Relaxed point defects in Al2GeO5 (Cmcm)

Each is one defect in a periodic cell, named by the atoms that it adds and removes. Nearby atoms may have rearranged, and its site needn't be the most stable one. Unless it was free, the lattice is the bulk crystal's, which may come from another functional.

O in place of one Ge atom (Al24Ge11O61, charge -2), loosely relaxed in r2SCAN:
96
Lattice="-3.5799 9.3388 0 -3.5799 0 -9.4287 -8.9498 -4.6694 0" pbc="T T T"
O -12.545 1.735 -8.959
Al -12.533 -3.427 -8.852
Al -7.177 1.28 -8.87
Al -8.915 5.929 -8.885
Al -12.516 6.056 -8.852
O -7.16 6.419 -8.881
Al -14.27 1.258 -8.795
Al -10.807 1.312 -8.771
O -8.943 1.759 -8.826
O -10.744 -2.931 -8.688
O -5.376 1.704 -8.683
O -10.701 6.45 -8.674
O -10.791 -0.474 -8.351
O -7.148 -0.459 -8.357
O -8.92 4.198 -8.352
O -5.352 4.151 -8.366
O -7.128 8.844 -8.364
O -12.369 4.343 -8.227
O -8.94 -2.33 -7.065
Ge -10.764 -1.721 -7.065
Ge -7.102 -1.722 -7.071
O -10.632 2.126 -7.069
O -7.203 2.248 -7.081
O -3.58 2.241 -7.075
Ge -9.004 2.918 -7.068
Ge -5.389 2.893 -7.078
O -13.182 4.058 -7.068
O -5.564 6.637 -7.076
O -8.872 6.914 -7.071
Ge -7.1 7.567 -7.089
O -12.393 4.34 -5.894
O -10.78 -0.466 -5.784
O -7.133 -0.458 -5.786
O -3.545 -0.501 -5.803
O -5.352 4.144 -5.788
O -8.922 4.193 -5.782
O -5.371 1.701 -5.485
O -10.693 6.447 -5.463
O -10.737 -2.922 -5.446
Al -5.334 5.91 -5.375
Al -8.927 -3.283 -5.28
Al -3.581 1.242 -5.32
Al -10.818 1.328 -5.349
Al -7.172 1.287 -5.266
O -8.941 1.749 -5.333
Al -8.912 5.917 -5.257
O -7.161 6.42 -5.251
O -12.572 1.736 -5.179
Al -12.537 3.299 -4.213
Al -7.128 -1.267 -4.124
Al -10.741 -1.246 -4.129
Al -8.948 3.33 -4.133
Al -5.367 3.406 -4.111
Al -7.162 8.015 -4.133
O -8.925 -1.764 -4.013
O -7.129 2.904 -3.99
O -3.577 2.914 -3.98
O -10.739 2.951 -3.965
O -5.382 -1.762 -3.934
O -5.385 7.689 -3.859
O -3.625 0.451 -3.661
O -12.478 5.101 -3.703
O -10.686 0.468 -3.639
O -7.129 0.454 -3.615
O -8.982 5.087 -3.605
O -5.42 5.136 -3.649
Ge -8.941 -3.004 -2.376
O -10.716 -2.311 -2.4
Ge -10.728 1.739 -2.36
Ge -3.579 1.714 -2.379
O -8.928 2.357 -2.395
O -5.353 2.38 -2.366
Ge -5.363 6.399 -2.378
O -7.159 -2.321 -2.331
Ge -7.157 1.73 -2.325
O -12.526 2.349 -2.339
Ge -8.944 6.333 -2.325
O -7.193 7.023 -2.312
O -8.987 -4.239 -1.087
O -3.56 0.449 -1.098
O -10.764 0.464 -1.083
O -7.105 0.46 -1.062
O -5.389 5.114 -1.097
O -8.917 5.101 -0.994
O -3.546 2.91 -0.768
O -10.727 2.997 -0.808
O -7.149 2.966 -0.779
O -5.383 7.594 -0.755
O -8.955 -1.778 -0.743
O -5.376 -1.764 -0.678
Al -7.177 -1.261 -0.576
Al -3.564 -1.283 -0.59
Al -5.364 3.364 -0.576
Al -1.778 3.409 -0.608
Al -3.569 7.997 -0.601
Al -8.946 3.308 -0.481

O in place of one Ge atom (Al24Ge11O61, charge -4), loosely relaxed in r2SCAN:
96
Lattice="-3.5799 9.3388 0 -3.5799 0 -9.4287 -8.9498 -4.6694 0" pbc="T T T"
O -7.104 6.339 -9.06
O -12.546 1.674 -8.959
Al -12.465 -3.45 -8.877
Al -7.13 1.26 -8.896
Al -8.846 5.916 -8.886
Al -14.274 1.217 -8.838
Al -10.804 1.328 -8.802
O -8.91 1.729 -8.825
Al -12.493 5.919 -8.834
O -10.707 -2.892 -8.72
O -5.32 1.666 -8.708
O -10.671 6.446 -8.676
O -7.098 -0.472 -8.364
O -10.753 -0.446 -8.364
O -5.323 4.108 -8.382
O -8.867 4.164 -8.388
O -7.062 8.81 -8.376
O -12.437 4.326 -8.233
O -12.466 -2.479 -7.107
Ge -7.045 -1.77 -7.091
Ge -10.725 -1.659 -7.063
O -10.617 2.161 -7.097
O -7.124 2.213 -7.105
Ge -8.957 2.885 -7.097
Ge -5.324 2.869 -7.077
O -5.583 6.573 -7.137
O -8.777 6.831 -7.128
O -8.951 -2.307 -7.021
Ge -6.968 7.712 -6.954
O -14.589 4.29 -5.954
O -7.102 -0.495 -5.794
O -4.226 -0.513 -5.805
O -10.841 -0.374 -5.814
O -8.793 4.187 -5.841
O -5.278 4.152 -5.814
O -13.101 4.338 -5.783
O -10.687 6.343 -5.564
Al -3.451 1.066 -5.452
Al -10.831 1.415 -5.364
O -8.884 1.742 -5.411
O -5.279 1.778 -5.439
Al -5.315 5.895 -5.419
Al -8.972 -3.3 -5.302
O -10.764 -2.714 -5.326
Al -7.098 1.28 -5.29
Al -8.86 5.916 -5.33
O -12.603 1.77 -5.178
O -7.091 6.501 -5.227
Al -10.738 -1.196 -4.151
Al -12.588 3.335 -4.206
Al -8.917 3.33 -4.191
Al -7.122 -1.251 -4.112
O -10.738 3 -4.147
Al -5.322 3.409 -4.123
Al -7.184 8.042 -4.105
O -8.889 -1.728 -4.02
O -7.086 2.913 -4.027
O -5.4 -1.793 -3.91
O -3.556 3.086 -3.76
O -10.64 0.521 -3.681
O -3.549 0.496 -3.711
O -12.366 5.136 -3.693
O -8.945 5.089 -3.679
O -5.443 5.156 -3.677
O -5.396 7.75 -3.697
O -7.064 0.466 -3.642
O -8.918 2.304 -2.572
Ge -8.898 -3.003 -2.364
O -10.656 -2.331 -2.371
Ge -10.674 1.726 -2.351
Ge -3.55 1.747 -2.399
O -12.462 2.337 -2.377
Ge -8.94 6.319 -2.36
Ge -5.353 6.403 -2.379
O -7.148 -2.302 -2.327
Ge -7.171 1.73 -2.335
O -5.367 2.353 -2.335
O -7.2 7.014 -2.306
O -8.933 -4.274 -1.094
O -10.683 0.4 -1.129
O -7.113 0.438 -1.09
O -3.536 0.438 -1.134
O -8.934 5.105 -1.074
O -5.418 5.094 -1.121
O -10.656 2.971 -0.858
O -7.171 2.923 -0.765
O -3.52 2.885 -0.757
O -5.356 7.582 -0.769
O -8.913 -1.804 -0.72
O -5.346 -1.749 -0.677
Al -7.122 -1.285 -0.561
Al -3.557 -1.31 -0.597
Al -5.363 3.344 -0.602
Al -1.735 3.361 -0.619
Al -3.515 7.943 -0.606
Al -8.938 3.386 -0.242

O in place of one Ge atom (Al24Ge11O61, charge +1, atomic moments summing to 2.6 μB), loosely relaxed in r2SCAN:
96
Lattice="-3.5799 9.3388 0 -3.5799 0 -9.4287 -8.9498 -4.6694 0" pbc="T T T"
Al -12.536 -3.417 -8.869
Al -7.15 1.27 -8.861
O -12.537 1.697 -8.924
Al -8.953 5.928 -8.862
Al -14.366 1.246 -8.786
Al -10.691 1.279 -8.791
O -8.914 1.762 -8.792
Al -12.536 6.135 -8.844
O -7.181 6.418 -8.817
O -10.753 -2.919 -8.687
O -5.371 1.733 -8.703
O -10.736 6.421 -8.655
O -10.781 -0.471 -8.356
O -7.141 -0.467 -8.364
O -5.369 4.171 -8.358
O -7.131 8.855 -8.367
O -8.95 4.193 -8.348
O -12.542 4.293 -8.22
O -8.959 -2.322 -7.071
Ge -10.788 -1.713 -7.065
Ge -7.105 -1.716 -7.073
O -10.642 2.084 -7.066
O -7.186 2.257 -7.071
O -3.595 2.257 -7.072
Ge -8.965 2.928 -7.067
Ge -5.381 2.912 -7.074
O -12.534 3.571 -7.068
O -5.471 6.734 -7.076
O -8.895 6.933 -7.081
Ge -7.131 7.591 -7.084
O -12.555 4.29 -5.916
O -10.772 -0.468 -5.774
O -7.13 -0.466 -5.781
O -3.546 -0.489 -5.803
O -8.963 4.195 -5.782
O -5.369 4.173 -5.793
O -10.745 -2.914 -5.455
O -5.37 1.738 -5.453
O -10.727 6.414 -5.494
Al -5.425 5.913 -5.37
Al -8.945 -3.206 -5.298
Al -10.702 1.279 -5.338
Al -7.148 1.274 -5.28
Al -3.585 1.252 -5.31
O -8.918 1.756 -5.346
Al -8.948 5.929 -5.26
O -7.183 6.416 -5.333
O -12.552 1.7 -5.206
Al -10.761 -1.268 -4.118
Al -7.129 -1.254 -4.113
Al -12.542 3.331 -4.062
Al -8.94 3.361 -4.134
Al -5.357 3.387 -4.13
Al -7.177 8.042 -4.135
O -5.386 -1.782 -3.965
O -8.932 -1.749 -4.016
O -10.745 2.939 -3.976
O -7.135 2.929 -3.96
O -3.582 2.913 -3.972
O -5.385 7.639 -3.916
O -12.511 5.116 -3.759
O -3.613 0.455 -3.652
O -5.334 5.153 -3.667
O -10.757 0.48 -3.638
O -7.132 0.467 -3.614
O -8.978 5.095 -3.589
Ge -8.95 -2.99 -2.393
O -10.713 -2.305 -2.405
Ge -10.731 1.747 -2.35
Ge -3.576 1.725 -2.375
O -8.939 2.389 -2.368
Ge -5.386 6.402 -2.358
O -7.165 -2.313 -2.348
Ge -7.142 1.743 -2.347
O -12.527 2.37 -2.345
O -5.365 2.386 -2.349
Ge -8.96 6.35 -2.32
O -7.196 7.026 -2.326
O -8.966 -4.241 -1.118
O -10.673 0.479 -1.06
O -7.187 0.481 -1.054
O -3.565 0.468 -1.093
O -5.404 5.122 -1.094
O -8.946 5.119 -0.952
O -3.546 2.936 -0.781
O -10.733 2.957 -0.766
O -5.39 7.58 -0.754
O -8.956 -1.789 -0.748
O -5.387 -1.746 -0.696
O -7.157 2.946 -0.726
Al -7.201 -1.268 -0.584
Al -3.57 -1.257 -0.606
Al -8.946 3.339 -0.638
Al -5.352 3.38 -0.586
Al -1.772 3.383 -0.589
Al -3.586 8.023 -0.587

O in place of one Ge atom (Al24Ge11O61, charge -1, atomic moments summing to 0.9 μB), loosely relaxed in r2SCAN:
96
Lattice="-3.5799 9.3388 0 -3.5799 0 -9.4287 -8.9498 -4.6694 0" pbc="T T T"
O -12.534 1.749 -8.963
Al -12.533 -3.419 -8.858
Al -7.171 1.275 -8.865
Al -8.923 5.924 -8.863
Al -12.522 6.067 -8.864
Al -14.262 1.261 -8.81
Al -10.781 1.312 -8.773
O -8.937 1.757 -8.823
O -7.145 6.413 -8.797
O -10.743 -2.933 -8.694
O -5.374 1.715 -8.682
O -10.716 6.424 -8.667
O -10.785 -0.473 -8.356
O -7.155 -0.468 -8.358
O -5.345 4.165 -8.361
O -7.122 8.849 -8.365
O -8.923 4.193 -8.348
O -12.439 4.305 -8.203
O -8.949 -2.346 -7.067
Ge -10.767 -1.716 -7.067
Ge -7.114 -1.727 -7.071
O -10.635 2.126 -7.07
O -7.199 2.247 -7.077
O -3.577 2.247 -7.075
Ge -8.998 2.915 -7.066
Ge -5.386 2.9 -7.077
O -13.257 4.122 -7.07
O -5.47 6.722 -7.076
O -8.894 6.926 -7.072
Ge -7.111 7.576 -7.084
O -12.459 4.305 -5.924
O -10.774 -0.466 -5.784
O -7.138 -0.468 -5.783
O -3.536 -0.491 -5.802
O -8.93 4.191 -5.781
O -5.35 4.161 -5.792
O -5.372 1.713 -5.481
O -10.707 6.421 -5.472
O -10.735 -2.924 -5.444
Al -10.794 1.322 -5.356
Al -5.325 5.916 -5.356
Al -8.932 -3.271 -5.272
Al -7.169 1.28 -5.271
Al -3.583 1.255 -5.312
O -8.939 1.749 -5.331
Al -8.919 5.918 -5.268
O -7.145 6.417 -5.341
O -12.558 1.751 -5.173
Al -10.744 -1.251 -4.13
Al -7.123 -1.269 -4.121
Al -12.544 3.286 -4.137
Al -8.942 3.334 -4.135
Al -5.365 3.399 -4.118
Al -7.164 8.031 -4.136
O -8.922 -1.767 -4.01
O -5.372 -1.782 -3.962
O -7.129 2.903 -3.981
O -3.577 2.912 -3.986
O -10.738 2.959 -3.953
O -5.396 7.667 -3.87
O -3.628 0.452 -3.657
O -12.485 5.091 -3.716
O -10.7 0.471 -3.645
O -7.119 0.451 -3.616
O -8.951 5.088 -3.606
O -5.418 5.135 -3.649
Ge -8.941 -3.001 -2.382
O -10.713 -2.312 -2.408
Ge -10.731 1.732 -2.364
Ge -3.575 1.717 -2.375
O -8.93 2.361 -2.378
O -5.349 2.38 -2.362
Ge -5.374 6.387 -2.364
O -7.151 -2.326 -2.341
Ge -7.143 1.73 -2.333
Ge -8.942 6.33 -2.324
O -7.19 7.021 -2.312
O -3.585 7.021 -2.34
O -8.989 -4.241 -1.096
O -3.546 0.449 -1.096
O -10.756 0.465 -1.082
O -7.119 0.466 -1.061
O -5.366 5.114 -1.084
O -8.923 5.088 -0.985
O -3.54 2.911 -0.769
O -10.74 2.977 -0.797
O -7.143 2.971 -0.777
O -8.953 -1.782 -0.748
O -5.375 -1.767 -0.69
O -5.378 7.575 -0.73
Al -7.179 -1.26 -0.581
Al -3.563 -1.279 -0.592
Al -8.949 3.288 -0.566
Al -5.354 3.363 -0.575
Al -1.776 3.404 -0.601
Al -3.574 8.009 -0.593

O in place of one Ge atom (Al24Ge11O61, charge -3, atomic moments summing to 0.9 μB), loosely relaxed in r2SCAN:
96
Lattice="-3.5799 9.3388 0 -3.5799 0 -9.4287 -8.9498 -4.6694 0" pbc="T T T"
O -12.56 1.687 -8.965
O -7.139 6.386 -8.997
Al -7.167 1.269 -8.855
O -8.937 1.76 -8.854
Al -12.508 5.927 -8.857
Al -8.89 5.931 -8.901
Al -12.499 -3.449 -8.821
Al -14.284 1.222 -8.823
Al -10.817 1.31 -8.787
O -10.727 -2.902 -8.719
O -5.352 1.661 -8.651
O -10.691 6.446 -8.651
O -10.765 -0.463 -8.359
O -5.35 4.115 -8.385
O -8.91 4.192 -8.375
O -7.153 -0.466 -8.346
O -12.407 4.297 -8.296
O -7.072 8.811 -8.348
O -12.483 -2.441 -7.072
Ge -7.108 -1.751 -7.073
Ge -10.733 -1.704 -7.075
O -10.63 2.112 -7.084
O -7.2 2.242 -7.109
Ge -9.003 2.905 -7.094
Ge -5.369 2.864 -7.086
O -5.607 6.546 -7.116
O -8.81 6.896 -7.091
O -8.956 -2.328 -7.006
Ge -7.061 7.595 -7.029
O -13.671 4.251 -6.608
O -7.098 -0.473 -5.791
O -3.607 -0.48 -5.765
O -10.819 -0.445 -5.801
O -5.33 4.127 -5.796
O -8.88 4.183 -5.819
O -12.54 4.354 -5.798
O -5.36 1.685 -5.531
O -10.671 6.409 -5.515
Al -10.834 1.352 -5.357
O -8.922 1.738 -5.359
Al -5.323 5.889 -5.417
O -10.748 -2.861 -5.325
Al -7.156 1.283 -5.281
Al -3.572 1.263 -5.289
Al -8.889 5.91 -5.297
Al -8.927 -3.263 -5.244
O -12.598 1.765 -5.194
O -7.131 6.457 -5.23
Al -10.731 -1.252 -4.152
Al -12.549 3.317 -4.195
Al -8.932 3.318 -4.162
Al -7.123 -1.244 -4.113
Al -5.368 3.438 -4.092
Al -7.163 8.034 -4.098
O -8.896 -1.723 -4.04
O -10.741 2.946 -4.033
O -7.102 2.914 -4.024
O -5.39 -1.767 -3.938
O -3.601 2.93 -3.949
O -5.384 7.762 -3.795
O -10.718 0.468 -3.66
O -8.972 5.087 -3.66
O -5.42 5.167 -3.667
O -7.074 0.469 -3.631
O -3.67 0.469 -3.635
O -12.417 5.137 -3.644
O -8.919 2.298 -2.525
O -10.698 -2.305 -2.406
Ge -10.703 1.739 -2.375
Ge -3.582 1.733 -2.359
O -12.509 2.347 -2.357
Ge -8.945 6.337 -2.367
Ge -5.36 6.426 -2.383
Ge -8.923 -2.999 -2.326
O -7.159 -2.292 -2.328
Ge -7.172 1.725 -2.323
O -5.367 2.396 -2.342
O -7.192 7.037 -2.33
O -8.979 -4.253 -1.05
O -10.731 0.443 -1.116
O -7.112 0.439 -1.078
O -3.536 0.454 -1.085
O -8.924 5.116 -1.083
O -5.424 5.113 -1.121
O -10.691 2.993 -0.874
O -7.179 2.937 -0.786
O -3.533 2.917 -0.776
O -5.385 7.593 -0.752
O -8.949 -1.788 -0.734
O -5.355 -1.761 -0.677
Al -7.14 -1.282 -0.567
Al -3.574 -1.289 -0.582
Al -5.385 3.361 -0.592
Al -1.763 3.406 -0.637
Al -3.538 7.967 -0.602
Al -8.955 3.356 -0.333

Al in place of one O atom (Al25Ge12O59, charge +1), loosely relaxed in r2SCAN:
96
Lattice="-3.5799 9.3388 0 -3.5799 0 -9.4287 -8.9498 -4.6694 0" pbc="T T T"
Al -12.519 -3.376 -9.016
O -5.354 1.721 -9.045
O -10.73 -2.948 -8.945
Al -10.56 1.413 -8.927
Al -7.073 1.219 -8.776
Al -14.436 1.345 -8.849
Al -12.577 5.862 -8.808
Al -8.994 5.955 -8.824
O -8.817 1.833 -8.73
O -7.224 6.479 -8.746
O -10.794 6.372 -8.647
O -12.503 1.412 -8.536
O -7.175 -0.52 -8.355
O -10.565 -0.322 -8.406
O -12.565 4.067 -8.423
O -7.177 8.939 -8.368
Al -12.425 -0.404 -8.314
O -8.856 4.224 -8.344
O -5.291 4.237 -8.271
O -9.065 -2.451 -7.087
Ge -7.213 -1.785 -7.077
O -10.682 2.316 -7.138
Ge -12.515 2.863 -7.085
Ge -8.856 2.954 -7.067
O -5.414 6.947 -7.114
O -8.945 6.962 -7.077
Ge -7.191 7.674 -7.067
Ge -10.868 -1.707 -6.972
O -7.055 2.162 -7.032
Ge -5.189 2.734 -6.875
O -12.576 4.158 -5.869
O -7.159 -0.503 -5.804
O -8.878 4.217 -5.793
O -10.561 -0.427 -5.725
O -3.654 -0.449 -5.746
O -5.437 4.139 -5.71
O -12.516 1.682 -5.523
O -8.917 1.796 -5.455
O -10.766 6.362 -5.538
Al -9.016 -3.429 -5.403
O -10.877 -2.951 -5.418
O -7.176 6.442 -5.403
Al -7.177 1.219 -5.288
Al -10.684 1.292 -5.27
Al -8.97 5.949 -5.329
Al -5.395 5.887 -5.27
Al -3.655 1.213 -5.062
O -5.424 1.659 -4.974
Al -12.53 3.327 -4.212
O -8.961 -1.863 -4.117
Al -10.717 -1.267 -4.104
Al -7.209 -1.273 -4.148
Al -8.977 3.42 -4.141
Al -7.148 8.006 -4.114
O -10.753 2.881 -4.05
Al -5.402 3.351 -4.037
O -5.336 7.528 -4.025
O -5.426 -1.728 -3.947
O -3.543 2.895 -3.87
O -7.223 2.989 -3.846
O -12.544 5.045 -3.765
O -9.081 5.161 -3.65
O -7.386 0.44 -3.639
O -10.727 0.462 -3.6
O -5.302 5.11 -3.598
O -3.458 0.387 -3.496
Ge -8.94 -3.057 -2.548
Ge -7.194 1.724 -2.399
Ge -8.952 6.435 -2.386
Ge -5.364 6.391 -2.352
O -7.142 7.03 -2.43
O -10.583 -2.241 -2.307
O -7.282 -2.236 -2.335
Ge -10.758 1.696 -2.323
Ge -3.58 1.755 -2.294
O -12.508 2.398 -2.329
O -9.009 2.417 -2.322
O -5.41 2.376 -2.304
O -8.894 -4.204 -1.185
O -7.132 0.492 -1.11
O -8.9 5.176 -1.101
O -5.461 5.161 -1.052
O -10.751 0.458 -1.024
O -3.638 0.507 -1.026
O -5.328 -1.696 -0.878
O -3.572 3.05 -0.886
O -5.402 7.623 -0.767
O -7.193 2.906 -0.651
Al -8.957 3.466 -0.714
Al -7.056 -1.287 -0.63
Al -3.584 -1.237 -0.629
O -10.722 2.893 -0.647
Al -1.819 3.348 -0.584
Al -5.343 3.425 -0.592
Al -3.601 8.065 -0.585
O -8.898 -1.476 -0.35

Al in place of one O atom (Al25Ge12O59, charge +3), loosely relaxed in r2SCAN:
96
Lattice="-3.5799 9.3388 0 -3.5799 0 -9.4287 -8.9498 -4.6694 0" pbc="T T T"
Al -12.57 -3.432 -9.076
Al -14.318 1.291 -8.873
Al -10.716 1.352 -8.866
Al -8.996 5.947 -8.878
Al -7.126 1.288 -8.771
Al -12.56 6.106 -8.819
O -10.758 6.43 -8.829
O -12.524 1.82 -8.686
O -8.933 1.781 -8.68
O -7.181 6.433 -8.698
O -5.256 1.701 -8.562
O -10.827 -0.427 -8.413
O -5.372 4.227 -8.387
O -10.94 -3.055 -8.346
O -7.158 -0.463 -8.338
O -8.948 4.234 -8.342
O -12.888 4.282 -8.261
O -6.922 8.88 -8.282
O -8.862 -2.462 -7.078
Ge -7.203 -1.703 -7.061
Ge -11.503 -1.44 -7.091
O -7.101 2.323 -7.067
O -10.737 2.359 -7.069
Ge -12.522 2.865 -7.08
Ge -8.887 2.984 -7.061
Ge -5.249 2.993 -7.073
Al -14.396 4.862 -7.073
O -9.011 6.936 -7.085
O -5.398 6.914 -7.071
Ge -7.237 7.457 -7.072
O -3.352 -0.458 -5.865
O -12.912 4.276 -5.903
O -10.941 -3.053 -5.796
O -10.837 -0.425 -5.768
O -7.118 -0.439 -5.797
O -8.943 4.241 -5.778
O -5.362 4.228 -5.765
O -5.259 1.733 -5.533
O -12.532 1.826 -5.453
O -8.929 1.784 -5.472
Al -8.967 -3.241 -5.356
O -7.193 6.434 -5.443
Al -7.127 1.305 -5.336
Al -10.714 1.352 -5.303
Al -5.38 5.957 -5.275
O -10.742 6.444 -5.344
Al -8.992 5.951 -5.241
Al -3.619 1.234 -5.069
Al -7.161 -1.255 -4.166
O -9.05 -1.745 -4.097
Al -10.768 -1.132 -4.065
Al -12.583 3.415 -4.147
Al -8.942 3.422 -4.141
Al -5.341 3.436 -4.101
Al -7.153 8.009 -4.074
O -5.355 -1.73 -3.979
O -7.115 2.928 -4.016
O -3.534 2.859 -3.983
O -10.765 2.996 -4.04
O -5.394 7.566 -3.956
O -12.62 5.168 -3.751
O -7.156 0.495 -3.659
O -10.718 0.561 -3.644
O -8.923 5.144 -3.592
O -5.334 5.153 -3.625
O -3.584 0.395 -3.538
Ge -8.967 -2.958 -2.447
O -7.218 -2.228 -2.429
Ge -10.727 1.802 -2.364
Ge -7.16 1.801 -2.411
O -12.523 2.414 -2.372
O -8.948 2.476 -2.39
O -10.72 -2.248 -2.335
Ge -3.57 1.715 -2.265
O -5.342 2.421 -2.338
Ge -8.982 6.412 -2.334
Ge -5.366 6.4 -2.331
O -7.187 7.056 -2.294
O -8.952 -4.276 -1.184
O -10.685 0.498 -1.109
O -7.179 0.579 -1.107
O -5.311 5.129 -1.082
O -3.533 0.463 -1.01
O -9.093 5.198 -1.005
O -8.92 -1.813 -0.707
O -5.488 -1.73 -0.682
Al -7.206 -1.117 -0.699
O -10.74 2.911 -0.735
O -3.532 2.903 -0.687
O -7.181 3.007 -0.702
O -5.347 7.601 -0.71
Al -5.355 3.404 -0.554
Al -8.984 3.457 -0.589
Al -1.774 3.454 -0.615
Al -3.564 8.008 -0.616
Al -3.585 -1.294 -0.549

Al in place of one O atom (Al25Ge12O59, charge +5), loosely relaxed in r2SCAN:
96
Lattice="-3.5799 9.3388 0 -3.5799 0 -9.4287 -8.9498 -4.6694 0" pbc="T T T"
Al -12.643 -3.349 -8.925
Al -14.222 1.31 -8.892
Al -10.713 1.287 -8.855
Al -7.22 1.344 -8.902
Al -12.299 5.906 -8.935
Al -8.857 5.937 -8.884
O -12.462 1.794 -8.732
O -8.953 1.751 -8.685
O -10.625 6.431 -8.702
O -7.097 6.436 -8.692
O -10.716 -0.514 -8.439
O -5.398 1.568 -8.42
O -12.536 4.246 -8.368
O -8.913 4.226 -8.383
O -5.293 4.171 -8.429
O -6.896 -0.448 -8.28
O -7.453 8.889 -8.281
O -12.093 -2.61 -7.368
O -9.057 -2.438 -7.31
Ge -7.236 -1.854 -7.103
Al -5.338 0.04 -7.061
O -14.232 2.286 -7.112
O -10.721 2.306 -7.067
Ge -12.47 2.988 -7.074
Ge -8.98 2.998 -7.083
Ge -5.474 3.038 -7.094
Ge -7.043 7.47 -7.083
Ge -10.668 -1.58 -7.02
O -7.203 2.374 -7.035
O -8.925 7.055 -7.046
O -3.763 -0.456 -5.885
O -6.881 -0.407 -5.907
O -5.23 1.571 -5.866
O -10.662 -0.381 -5.772
O -12.563 4.225 -5.783
O -8.973 4.25 -5.817
O -5.239 4.166 -5.76
O -10.806 6.447 -5.554
O -7.095 6.4 -5.509
O -10.652 -2.825 -5.35
O -12.51 1.794 -5.433
O -8.937 1.791 -5.406
Al -3.438 1.312 -5.268
Al -10.728 1.352 -5.251
Al -7.175 1.394 -5.279
Al -8.929 5.969 -5.322
Al -5.3 5.954 -5.303
Al -8.952 -3.435 -5.226
Al -8.929 3.401 -4.172
O -5.357 -1.798 -4.075
Al -10.68 -1.241 -4.115
Al -7.091 -1.205 -4.136
O -7.033 2.92 -4.081
Al -12.523 3.388 -4.129
Al -7.171 8.059 -4.13
O -10.725 2.938 -4.002
O -3.567 2.879 -4.044
Al -5.286 3.521 -4.004
O -5.391 7.637 -3.972
O -8.862 -1.702 -3.946
O -7.045 0.518 -3.684
O -3.564 0.454 -3.666
O -8.921 5.133 -3.68
O -10.764 0.479 -3.622
O -12.466 5.133 -3.597
O -5.36 5.216 -3.638
Ge -8.869 -2.93 -2.364
Ge -3.547 1.701 -2.368
Ge -10.706 1.787 -2.4
Ge -7.115 1.809 -2.393
O -12.5 2.438 -2.366
O -8.902 2.44 -2.422
Ge -8.927 6.349 -2.4
Ge -5.344 6.467 -2.36
O -10.693 -2.265 -2.348
O -7.079 -2.204 -2.346
O -5.291 2.456 -2.346
O -7.209 7.1 -2.317
O -3.62 0.45 -1.068
O -10.653 0.529 -1.113
O -7.12 0.547 -1.127
O -8.964 5.128 -1.102
O -5.282 5.171 -1.108
O -8.787 -4.193 -1.037
O -7.118 2.982 -0.796
O -5.341 7.622 -0.779
O -8.888 -1.822 -0.663
Al -7.096 -1.136 -0.73
O -10.713 2.935 -0.713
O -3.496 2.878 -0.671
Al -1.757 3.505 -0.731
Al -3.543 -1.277 -0.604
Al -8.918 3.381 -0.607
Al -5.338 3.435 -0.61
Al -3.552 8.057 -0.634
O -5.397 -1.829 -0.543

Al in place of one O atom (Al25Ge12O59, charge -1), loosely relaxed in r2SCAN:
96
Lattice="-3.5799 9.3388 0 -3.5799 0 -9.4287 -8.9498 -4.6694 0" pbc="T T T"
Al -7.219 1.227 -9.206
Al -14.358 1.337 -8.897
Al -8.953 5.926 -8.896
Al -12.575 -3.331 -8.775
Al -10.748 1.265 -8.774
O -5.482 1.716 -8.754
Al -12.558 5.954 -8.841
O -10.727 6.394 -8.766
O -12.553 1.77 -8.715
O -7.188 6.447 -8.661
O -8.91 1.637 -8.597
O -7.103 -0.445 -8.532
O -10.776 -3.063 -8.412
O -8.909 4.162 -8.413
O -5.472 4.286 -8.411
O -10.804 -0.479 -8.33
O -12.541 4.207 -8.268
O -7.299 8.907 -8.337
Ge -8.898 2.866 -7.157
Ge -5.44 3.028 -7.214
O -8.807 -2.349 -7.05
Ge -10.686 -1.764 -7.07
Ge -7.115 -1.585 -7.148
O -10.732 2.257 -7.1
O -8.984 6.955 -7.089
Ge -7.177 7.671 -7.065
O -3.787 2.242 -7.009
Ge -12.527 2.973 -6.994
O -5.396 6.977 -7.036
O -7.078 2.324 -6.827
O -9.076 4.13 -5.915
O -10.763 -0.459 -5.846
O -7.1 -0.375 -5.828
O -5.412 4.146 -5.799
O -3.523 -0.419 -5.729
O -12.41 4.26 -5.733
O -10.701 -3.008 -5.613
O -12.515 1.739 -5.51
Al -10.744 1.248 -5.361
O -8.969 1.73 -5.411
Al -8.954 5.8 -5.433
O -7.227 6.454 -5.432
Al -8.862 -3.266 -5.296
Al -3.522 1.395 -5.331
Al -5.345 5.911 -5.32
Al -7.137 1.339 -5.232
O -10.585 6.504 -5.245
O -5.303 1.52 -4.914
O -8.991 -1.668 -4.364
O -3.492 2.923 -4.233
Al -8.947 3.332 -4.245
Al -7.161 7.901 -4.199
Al -10.734 -1.225 -4.141
Al -7.213 -1.243 -4.128
Al -5.265 3.329 -4.112
Al -12.504 3.494 -4.089
O -5.336 7.575 -4.094
O -7.183 2.912 -4.019
O -10.742 2.978 -3.948
O -5.308 -1.082 -3.834
O -8.658 5.02 -3.806
O -10.77 0.521 -3.681
O -5.304 5.119 -3.666
O -12.46 5.254 -3.612
O -7.114 0.534 -3.533
Al -5.095 0.586 -3.179
Ge -2.529 0.499 -2.58
O -10.59 -2.087 -2.393
O -7.628 -1.678 -2.352
Ge -10.78 1.759 -2.381
O -5.43 2.304 -2.415
O -12.556 2.466 -2.371
Ge -9.262 6.048 -2.423
Ge -5.385 6.392 -2.377
O -7.135 7.029 -2.421
Ge -8.939 -2.876 -2.265
Ge -7.26 1.887 -2.281
O -9.007 2.43 -2.306
O -4.107 0.254 -1.402
O -10.797 0.487 -1.118
O -5.295 5.115 -1.126
O -8.754 -4.153 -1.019
O -7.145 0.567 -1.027
O -8.835 4.997 -1.011
O -10.784 2.919 -0.664
O -7.122 2.958 -0.677
Al -5.294 3.382 -0.678
O -5.396 7.559 -0.727
Al -3.754 -1.475 -0.642
Al -7.246 -1.173 -0.614
O -3.603 2.847 -0.628
Al -1.864 3.383 -0.637
Al -3.626 8.108 -0.565
O -5.532 -1.828 -0.458
Al -8.959 3.34 -0.456
O -9.005 -1.763 -0.392
